Relaxed structures from a DFT study of N on Si's site next to interstitial H in Si (Fd-3m)

They can include metastable forms, forms that only their symmetry keeps from distorting, and reference structures, such as a clean host or a free molecule. Many lattices were held, and may come from another functional. Learned potentials proposed many of the starting structures, and made any amorphous part.

A supercell with the defect (1 H, 1 N and 215 Si atoms), relaxed in r2SCAN:
217
Lattice="16.3327 0 0 0 0 16.3327 0 -16.3327 0" pbc="T T T"
Si 0.673 -15.651 0.683
Si 6.094 -15.659 0.666
Si 11.555 -15.646 0.704
Si 3.392 -12.944 0.672
Si 8.837 -12.931 0.69
Si 14.283 -12.917 0.704
Si 0.677 -10.215 0.674
Si 6.121 -10.211 0.678
Si 11.569 -10.199 0.69
Si 3.405 -7.496 0.664
Si 8.85 -7.483 0.678
Si 14.297 -7.455 0.666
Si 0.678 -4.759 0.673
Si 6.134 -4.766 0.665
Si 11.581 -4.754 0.673
Si 3.398 -2.04 0.674
Si 8.853 -2.038 0.674
Si 14.289 -2.035 0.683
Si 4.752 -14.296 2.043
Si 2.033 -11.582 2.039
Si 7.481 -11.569 2.047
Si 4.763 -8.851 2.037
Si 15.646 -8.859 2.028
Si 10.208 -8.842 2.046
Si 2.043 -6.136 2.02
Si 7.49 -6.124 2.037
Si 12.935 -6.113 2.044
Si 4.775 -3.403 2.021
Si 10.221 -3.393 2.039
Si 15.652 -3.4 2.04
Si 2.039 -0.681 2.04
Si 7.498 -0.675 2.029
Si 10.2 -14.286 2.066
Si 15.648 -14.291 2.051
Si 12.925 -11.561 2.066
Si 12.93 -0.677 2.051
Si 3.395 -15.658 3.411
Si 8.862 -15.659 3.434
Si 14.295 -15.657 3.419
Si 0.678 -12.939 3.418
Si 6.124 -12.94 3.403
Si 11.575 -12.936 3.43
Si 3.405 -10.226 3.393
Si 8.85 -10.211 3.406
Si 14.296 -10.223 3.434
Si 0.688 -7.513 3.376
Si 6.132 -7.494 3.395
Si 11.578 -7.486 3.403
Si 3.418 -4.78 3.373
Si 8.863 -4.766 3.394
Si 14.296 -4.757 3.411
Si 0.683 -2.045 3.403
Si 6.15 -2.048 3.377
Si 11.578 -2.039 3.418
Si 15.659 -6.16 4.728
Si 2.062 -3.423 4.731
Si 4.798 -0.687 4.73
Si 2.029 -14.303 4.785
Si 7.484 -14.296 4.775
Si 12.942 -14.303 4.797
Si 4.764 -11.581 4.764
Si 10.209 -11.57 4.776
Si 15.647 -11.613 4.812
Si 2.043 -8.869 4.751
Si 7.49 -8.851 4.765
Si 12.935 -8.845 4.775
Si 4.774 -6.135 4.754
Si 10.219 -6.125 4.764
Si 7.507 -3.403 4.752
Si 12.942 -3.39 4.785
Si 10.253 -0.676 4.813
Si 15.659 -0.687 4.776
Si 6.117 -15.658 6.132
Si 3.398 -12.936 6.13
Si 8.855 -12.943 6.135
Si 0.678 -10.215 6.129
Si 6.134 -10.226 6.123
Si 11.581 -10.217 6.135
Si 3.419 -7.518 6.109
Si 8.863 -7.496 6.123
Si 14.296 -7.479 6.132
Si 0.716 -4.828 6.061
Si 6.154 -4.78 6.109
Si 11.574 -4.76 6.13
Si 3.464 -2.076 6.063
Si 8.854 -2.04 6.13
Si 0.683 -15.68 6.159
Si 11.65 -15.668 6.214
Si 14.305 -13.011 6.213
Si 14.319 -2.045 6.159
Si 15.699 -3.486 7.404
Si 2.122 -0.725 7.407
Si 4.743 -14.303 7.498
Si 10.223 -14.299 7.502
Si 2.038 -11.573 7.489
Si 7.489 -11.582 7.495
Si 12.938 -11.583 7.502
Si 4.776 -8.869 7.484
Si 10.221 -8.849 7.495
Si 15.652 -8.848 7.488
Si 2.063 -6.159 7.464
Si 7.507 -6.136 7.485
Si 12.941 -6.104 7.499
Si 4.797 -3.423 7.465
Si 10.212 -3.399 7.489
Si 7.487 -0.681 7.489
Si 15.657 -14.41 7.634
Si 13.051 -0.688 7.636
Si 0.87 -2.235 8.66
Si 3.369 -15.68 8.845
Si 6.11 -12.939 8.85
Si 3.398 -10.215 8.849
Si 0.684 -7.486 8.844
Si 6.151 -7.513 8.84
Si 11.578 -7.472 8.85
Si 3.467 -4.829 8.811
Si 8.854 -4.76 8.849
Si 14.318 -4.731 8.844
Si 6.124 -2.045 8.844
Si 8.844 -15.651 8.854
Si 0.673 -12.93 8.854
Si 11.563 -12.926 8.861
Si 8.853 -10.215 8.85
Si 14.289 -10.206 8.854
Si 11.567 -2.035 8.854
Si 14.385 -15.746 9.227
H 0.019 -1.397 9.519
Si 1.893 -14.411 10.203
Si 7.476 -14.291 10.212
Si 4.715 -11.613 10.213
Si 10.205 -11.566 10.223
Si 15.639 -11.569 10.221
Si 7.499 -8.859 10.214
Si 2.039 -8.848 10.208
Si 12.93 -8.838 10.212
Si 4.799 -6.16 10.201
Si 10.253 -6.075 10.212
Si 15.659 -6.112 10.201
Si 2.127 -3.488 10.162
Si 7.487 -3.4 10.208
Si 13.052 -3.251 10.2
Si 4.752 -0.687 10.201
Si 10.208 -0.668 10.22
Si 12.899 -14.26 10.265
N 15.194 -0.218 10.664
Si 0.299 -15.747 11.472
Si 0.684 -4.731 11.543
Si 3.369 -2.046 11.542
Si 14.388 -1.662 11.471
Si 6.109 -15.657 11.565
Si 11.525 -15.618 11.606
Si 3.314 -13.011 11.555
Si 8.823 -12.917 11.577
Si 14.254 -12.886 11.607
Si 0.673 -10.206 11.571
Si 6.093 -10.223 11.564
Si 11.555 -10.184 11.577
Si 3.395 -7.479 11.565
Si 8.861 -7.455 11.563
Si 14.295 -7.471 11.565
Si 6.117 -4.757 11.565
Si 11.65 -4.675 11.553
Si 8.844 -2.035 11.571
Si 15.66 -3.251 12.808
Si 1.891 -0.688 12.808
Si 4.73 -14.303 12.918
Si 2.025 -11.583 12.922
Si 7.461 -11.561 12.935
Si 4.752 -8.845 12.925
Si 10.2 -8.821 12.935
Si 15.648 -8.837 12.93
Si 2.029 -6.104 12.919
Si 7.484 -6.113 12.925
Si 12.943 -6.09 12.918
Si 4.743 -3.39 12.919
Si 10.222 -3.386 12.922
Si 7.476 -0.677 12.93
Si 10.169 -14.265 12.957
Si 15.596 -14.261 12.96
Si 12.903 -11.529 12.957
Si 12.9 -0.627 12.96
Si 3.313 -15.668 14.209
Si 14.307 -4.675 14.21
Si 8.823 -15.646 14.305
Si 14.254 -15.618 14.335
Si 0.667 -12.926 14.296
Si 6.097 -12.936 14.286
Si 11.55 -12.912 14.31
Si 3.393 -10.217 14.279
Si 8.838 -10.199 14.291
Si 14.283 -10.184 14.305
Si 0.677 -7.472 14.283
Si 6.124 -7.486 14.282
Si 11.575 -7.458 14.285
Si 3.398 -4.76 14.286
Si 8.855 -4.754 14.28
Si 0.673 -2.035 14.293
Si 6.11 -2.039 14.283
Si 11.564 -2.029 14.296
Si 2.025 -14.3 15.637
Si 2.033 -8.85 15.64
Si 4.764 -6.125 15.641
Si 15.648 -6.075 15.607
Si 2.038 -3.399 15.647
Si 7.489 -3.393 15.64
Si 12.938 -3.386 15.638
Si 4.714 -0.676 15.607
Si 7.461 -14.286 15.66
Si 12.904 -14.265 15.691
Si 4.752 -11.57 15.651
Si 10.194 -11.555 15.666
Si 15.637 -11.567 15.654
Si 7.481 -8.842 15.652
Si 12.925 -8.821 15.66
Si 10.209 -6.113 15.651
Si 10.206 -0.666 15.654
Si 15.64 -0.668 15.652
